Relaxed structures: In0.5Ga0.5P/In0.5625Al0.4375As0.5P0.5 on In0.5625Al0.4375As0.5P0.5(001)

Each layer is strained to the substrate's lattice, and an alloy is one quasirandom cell.

Bulk In0.5Ga0.5P, strained in its (001) plane (In0.5Ga0.5P), relaxed in r2SCAN+rVV10:
{"group": "C2", "cell": {"a": 11.602, "b": 11.602, "c": 11.023, "beta": 90.0}, "sites": [["Ga", "4c", 0.1203, 0.625, 0.8698], ["Ga", "4c", 0.1211, 0.625, 0.38], ["Ga", "4c", 0.125, 0.3796, 0.6187], ["Ga", "4c", 0.125, 0.8704, 0.6213], ["In", "4c", 0.125, 0.8706, 0.1304], ["In", "4c", 0.1251, 0.3794, 0.1293], ["In", "4c", 0.1292, 0.1251, 0.3797], ["In", "4c", 0.13, 0.1249, 0.8702], ["P", "2a", 0, 0.2495, 0], ["P", "2a", 0, 0.7365, 0], ["P", "2b", 0, 0.2633, 0.5], ["P", "2b", 0, 0.7496, 0.5], ["P", "4c", 0.0063, 0.5067, 0.7398], ["P", "4c", 0.007, 0.9934, 0.7395], ["P", "4c", 0.2366, 0.7502, 0.75], ["P", "4c", 0.2431, 0.5067, 0.9891], ["P", "4c", 0.2436, 0.4933, 0.4904], ["P", "4c", 0.2499, 0.2503, 0.7294]]}

Bulk In0.5625Al0.4375As0.5P0.5, strained in its (001) plane (7 Al, 8 As, 9 In and 8 P atoms), relaxed in r2SCAN+rVV10:
32
Lattice="8.2038 0 0 0 8.2038 0 0 0 11.5595" pbc="T T T"
In 8.166 0.085 0.623
Al 4.139 0.037 0.678
In 8.119 4.023 0.67
Al 4.183 4.061 0.714
As 2.132 4.09 2.045
As 2.14 0.018 2.077
As 6.057 0.125 2.196
P 6.06 3.976 2.165
Al 6.111 2.12 3.64
In 2.051 6.138 3.637
In 6.141 6.093 3.587
In 2.096 2.074 3.68
P 8.083 2.071 4.971
P 4.231 2.174 5.103
P 8.183 6.139 5.084
As 4.114 6.041 5.226
In 8.114 0.035 6.504
In 4.18 0.084 6.552
Al 4.14 4.017 6.606
In 8.166 4.067 6.557
P 2.148 3.968 7.924
As 2.04 0.113 8.011
P 6.054 4.082 8.041
P 6.153 0.009 8.129
Al 6.106 6.132 9.331
Al 2.05 2.113 9.401
Al 6.158 2.064 9.369
In 2.118 6.08 9.371
P 8.194 2.084 10.607
As 8.093 6.13 10.722
As 4.119 2.063 10.804
As 4.24 6.14 10.927

A superlattice of the two layers (10 Al, 12 As, 12 Ga, 26 In and 36 P atoms), relaxed in r2SCAN:
96
Lattice="8.2038 0 0 0 8.2038 0 0 0 33.8859" pbc="T T T"
In 8.157 0.003 0.617
Ga 4.132 4.064 0.649
Ga 8.164 4.103 0.582
Ga 4.146 0.037 0.674
P 2.034 4.076 1.832
P 2.15 0.031 1.944
P 6.16 4.179 1.949
P 6.051 8.122 2.076
In 2.079 2.093 3.413
In 6.129 2.09 3.428
In 2.083 6.117 3.35
Ga 6.117 6.109 3.363
P 8.095 6.151 4.683
P 4.209 6.043 4.798
P 0.006 2.046 4.852
P 4.101 2.164 4.948
Ga 4.142 4.148 6.249
In 8.17 4.15 6.247
In 8.162 8.15 6.255
In 4.138 8.163 6.254
P 2.161 4.218 7.57
P 6.047 4.11 7.683
P 2.048 8.09 7.691
P 6.152 0.002 7.804
In 2.082 2.09 8.999
Ga 6.117 2.093 9.026
Ga 2.088 6.113 8.99
Ga 6.122 6.12 9.008
P 0.004 6.04 10.225
P 8.097 2.17 10.341
P 4.103 6.148 10.317
P 4.206 2.054 10.433
Ga 4.13 4.145 11.649
Ga 4.134 8.159 11.65
In 8.178 8.167 11.647
Ga 8.166 4.149 11.662
P 2.065 4.119 12.881
P 6.128 4.225 12.987
P 6.04 8.084 13.05
P 2.168 8.191 12.96
In 2.122 2.077 14.389
In 6.093 2.066 14.369
In 2.111 6.129 14.443
Ga 6.099 6.141 14.421
P 8.201 2.044 15.745
P 8.087 6.154 15.72
P 4.23 6.133 15.93
P 4.119 2.065 15.975
In 8.156 0 17.221
Al 4.181 4.098 17.249
In 8.124 4.094 17.205
Al 4.147 8.203 17.209
As 2.135 4.124 18.582
As 2.157 8.189 18.623
P 6.06 4 18.696
As 6.038 0.101 18.755
In 2.095 2.077 20.184
Al 6.111 2.127 20.159
In 2.064 6.136 20.21
In 6.129 6.085 20.152
P 8.085 2.071 21.489
P 4.227 2.179 21.622
P 8.181 6.136 21.63
As 4.116 6.039 21.796
In 8.115 0.039 23.036
In 4.178 0.097 23.087
Al 4.138 4.006 23.146
In 8.166 4.06 23.09
As 2.038 0.114 24.546
P 2.147 3.964 24.457
P 6.053 4.077 24.572
P 6.154 0.012 24.659
Al 2.048 2.114 25.93
Al 6.158 2.064 25.895
In 2.12 6.077 25.905
Al 6.107 6.131 25.858
P 8.191 2.095 27.127
As 4.12 2.059 27.324
As 8.091 6.117 27.253
As 4.243 6.141 27.46
In 8.167 0.09 28.68
Al 4.139 0.044 28.767
In 8.112 4.013 28.775
Al 4.185 4.051 28.79
As 2.123 0.036 30.144
As 2.145 4.067 30.124
As 6.077 0.143 30.264
P 6.04 3.96 30.264
In 6.146 6.107 31.631
In 2.044 6.139 31.669
In 2.099 2.069 31.783
Al 6.108 2.107 31.752
P 8.087 2.152 33.09
P 8.187 6.056 33.124
P 4.224 2.05 33.227
As 4.108 6.161 33.24
